Relaxed structures: ScRh4Ga3

In ScRh4Ga3, one Rh atom in 16 (8-fold site) was replaced by Ni or Pd. All runs used one cell of 32 atoms, in which the atoms and the lattice relaxed.

ScRh4Ga3 (R-3m), relaxed in HSEsol:
{"group": "R-3m", "cell": {"a": 4.281, "c": 20.773}, "sites": [["Ga", "3b", 0, 0, 0.5], ["Ga", "6c", 0, 0, 0.2518], ["Rh", "6c", 0, 0, 0.1281], ["Rh", "6c", 0, 0, 0.3793], ["Sc", "3a", 0, 0, 0]]}

Ni substituting for Rh (8-fold site) in ScRh4Ga3 (R-3m), 1 in 16, relaxed in r2SCAN:
{"group": "R3m", "cell": {"a": 8.624, "c": 20.985}, "sites": [["Ga", "3a", 0, 0, 0.254], ["Ga", "3a", 0, 0, 0.4997], ["Ga", "3a", 0, 0, 0.7474], ["Ga", "9b", 0.0003, 0.5002, 0.252], ["Ga", "9b", 0.1667, 0.3334, 0.833], ["Ga", "9b", 0.1691, 0.3382, 0.0806], ["Ni", "3a", 0, 0, 0.3848], ["Rh", "3a", 0, 0, 0.1282], ["Rh", "3a", 0, 0, 0.6203], ["Rh", "3a", 0, 0, 0.8709], ["Rh", "9b", 0.001, 0.5005, 0.6196], ["Rh", "9b", 0.0011, 0.5006, 0.8716], ["Rh", "9b", 0.0015, 0.5007, 0.128], ["Rh", "9b", 0.1669, 0.3338, 0.7131], ["Sc", "3a", 0, 0, 0], ["Sc", "9b", 0.004, 0.502, 0.0004]]}

Ni substituting for Rh (8-fold site) in ScRh4Ga3 (R-3m), 1 in 16, relaxed in PBEsol:
{"group": "R3m", "cell": {"a": 8.589, "c": 20.887}, "sites": [["Ga", "3a", 0, 0, 0.2471], ["Ga", "3a", 0, 0, 0.7545], ["Ga", "3a", 0, 0, 0.9994], ["Ga", "9b", 0.0003, 0.5001, 0.7523], ["Ga", "9b", 0.1667, 0.3335, 0.333], ["Ga", "9b", 0.1691, 0.3383, 0.5803], ["Ni", "3a", 0, 0, 0.8839], ["Rh", "3a", 0, 0, 0.1203], ["Rh", "3a", 0, 0, 0.371], ["Rh", "3a", 0, 0, 0.6282], ["Rh", "9b", 0.001, 0.5005, 0.3716], ["Rh", "9b", 0.0011, 0.5005, 0.1198], ["Rh", "9b", 0.0013, 0.5007, 0.628], ["Rh", "9b", 0.1669, 0.3338, 0.213], ["Sc", "3a", 0, 0, 0.5001], ["Sc", "9b", 0.0038, 0.5019, 0.5004]]}

Ni substituting for Rh (8-fold site) in ScRh4Ga3 (R-3m), 1 in 16, relaxed in HSEsol:
{"group": "R3m", "cell": {"a": 8.542, "c": 20.769}, "sites": [["Ga", "3a", 0, 0, 0.2475], ["Ga", "3a", 0, 0, 0.7535], ["Ga", "3a", 0, 0, 0.9996], ["Ga", "9b", 0, 0.5, 0.9997], ["Ga", "9b", 0.0003, 0.5002, 0.7517], ["Ga", "9b", 0.1688, 0.3377, 0.581], ["Ni", "3a", 0, 0, 0.8847], ["Rh", "3a", 0, 0, 0.1204], ["Rh", "3a", 0, 0, 0.3712], ["Rh", "3a", 0, 0, 0.6278], ["Rh", "9b", 0.0007, 0.5004, 0.6277], ["Rh", "9b", 0.0011, 0.5005, 0.3719], ["Rh", "9b", 0.0012, 0.5006, 0.1199], ["Rh", "9b", 0.1669, 0.3339, 0.2128], ["Sc", "3a", 0, 0, 0.4999], ["Sc", "9b", 0.0041, 0.502, 0.5004]]}

Ni substituting for Rh (8-fold site) in ScRh4Ga3 (R-3m), 1 in 16, relaxed in HSE06:
{"group": "R3m", "cell": {"a": 8.617, "c": 20.951}, "sites": [["Ga", "3a", 0, 0, 0.2475], ["Ga", "3a", 0, 0, 0.7534], ["Ga", "3a", 0, 0, 0.9998], ["Ga", "9b", 0.0001, 0.5001, 0.9997], ["Ga", "9b", 0.0002, 0.5001, 0.7517], ["Ga", "9b", 0.1687, 0.3373, 0.5811], ["Ni", "3a", 0, 0, 0.8852], ["Rh", "3a", 0, 0, 0.1204], ["Rh", "3a", 0, 0, 0.3712], ["Rh", "3a", 0, 0, 0.6277], ["Rh", "9b", 0.0007, 0.5004, 0.6277], ["Rh", "9b", 0.0011, 0.5005, 0.1198], ["Rh", "9b", 0.0012, 0.5006, 0.3719], ["Rh", "9b", 0.1669, 0.3339, 0.2128], ["Sc", "3a", 0, 0, 0.4998], ["Sc", "9b", 0.004, 0.502, 0.5004]]}

Pd substituting for Rh (8-fold site) in ScRh4Ga3 (R-3m), 1 in 16, relaxed in r2SCAN:
{"group": "R3m", "cell": {"a": 8.652, "c": 21.047}, "sites": [["Ga", "3a", 0, 0, 0.0015], ["Ga", "3a", 0, 0, 0.2479], ["Ga", "3a", 0, 0, 0.7517], ["Ga", "9b", 0.0011, 0.5005, 0], ["Ga", "9b", 0.0038, 0.5019, 0.2481], ["Ga", "9b", 0.1671, 0.3342, 0.0853], ["Pd", "3a", 0, 0, 0.8821], ["Rh", "3a", 0, 0, 0.1201], ["Rh", "3a", 0, 0, 0.3712], ["Rh", "3a", 0, 0, 0.6282], ["Rh", "9b", 0.0002, 0.5001, 0.6283], ["Rh", "9b", 0.0005, 0.5002, 0.1196], ["Rh", "9b", 0.0006, 0.5003, 0.3716], ["Rh", "9b", 0.1668, 0.3336, 0.2134], ["Sc", "3a", 0, 0, 0.4993], ["Sc", "9b", 0.1673, 0.3347, 0.8331]]}

Pd substituting for Rh (8-fold site) in ScRh4Ga3 (R-3m), 1 in 16, relaxed in PBEsol:
{"group": "R3m", "cell": {"a": 8.616, "c": 20.946}, "sites": [["Ga", "3a", 0, 0, 0.0013], ["Ga", "3a", 0, 0, 0.2476], ["Ga", "3a", 0, 0, 0.7521], ["Ga", "9b", 0.0009, 0.5005, 0], ["Ga", "9b", 0.0034, 0.5017, 0.2478], ["Ga", "9b", 0.1671, 0.3342, 0.0856], ["Pd", "3a", 0, 0, 0.8816], ["Rh", "3a", 0, 0, 0.1202], ["Rh", "3a", 0, 0, 0.3712], ["Rh", "3a", 0, 0, 0.6282], ["Rh", "9b", 0.0003, 0.5002, 0.6284], ["Rh", "9b", 0.0005, 0.5002, 0.1198], ["Rh", "9b", 0.0007, 0.5003, 0.3716], ["Rh", "9b", 0.1668, 0.3336, 0.2132], ["Sc", "3a", 0, 0, 0.4994], ["Sc", "9b", 0.1674, 0.3349, 0.8331]]}

Pd substituting for Rh (8-fold site) in ScRh4Ga3 (R-3m), 1 in 16, relaxed in HSEsol:
{"group": "R3m", "cell": {"a": 8.571, "c": 20.828}, "sites": [["Ga", "3a", 0, 0, 0.0015], ["Ga", "3a", 0, 0, 0.2481], ["Ga", "3a", 0, 0, 0.7514], ["Ga", "9b", 0.001, 0.5005, 0], ["Ga", "9b", 0.0039, 0.5019, 0.2485], ["Ga", "9b", 0.1671, 0.3343, 0.085], ["Pd", "3a", 0, 0, 0.8818], ["Rh", "3a", 0, 0, 0.1202], ["Rh", "3a", 0, 0, 0.3715], ["Rh", "3a", 0, 0, 0.6279], ["Rh", "9b", 0.0007, 0.5004, 0.12], ["Rh", "9b", 0.0008, 0.5004, 0.3719], ["Rh", "9b", 0.1668, 0.3335, 0.9614], ["Rh", "9b", 0.1669, 0.3338, 0.213], ["Sc", "3a", 0, 0, 0.4993], ["Sc", "9b", 0.1675, 0.3349, 0.8331]]}

Pd substituting for Rh (8-fold site) in ScRh4Ga3 (R-3m), 1 in 16, relaxed in HSE06:
{"group": "R3m", "cell": {"a": 8.646, "c": 21.008}, "sites": [["Ga", "3a", 0, 0, 0.2513], ["Ga", "3a", 0, 0, 0.5016], ["Ga", "3a", 0, 0, 0.7482], ["Ga", "9b", 0.0012, 0.5006, 0.5], ["Ga", "9b", 0.0041, 0.5021, 0.7485], ["Ga", "9b", 0.1672, 0.3344, 0.5849], ["Pd", "3a", 0, 0, 0.382], ["Rh", "3a", 0, 0, 0.1279], ["Rh", "3a", 0, 0, 0.6202], ["Rh", "3a", 0, 0, 0.8715], ["Rh", "9b", 0.0007, 0.5004, 0.6199], ["Rh", "9b", 0.0008, 0.5004, 0.8719], ["Rh", "9b", 0.1669, 0.3337, 0.4613], ["Rh", "9b", 0.1669, 0.3338, 0.713], ["Sc", "3a", 0, 0, 0.9993], ["Sc", "9b", 0.1675, 0.335, 0.3331]]}
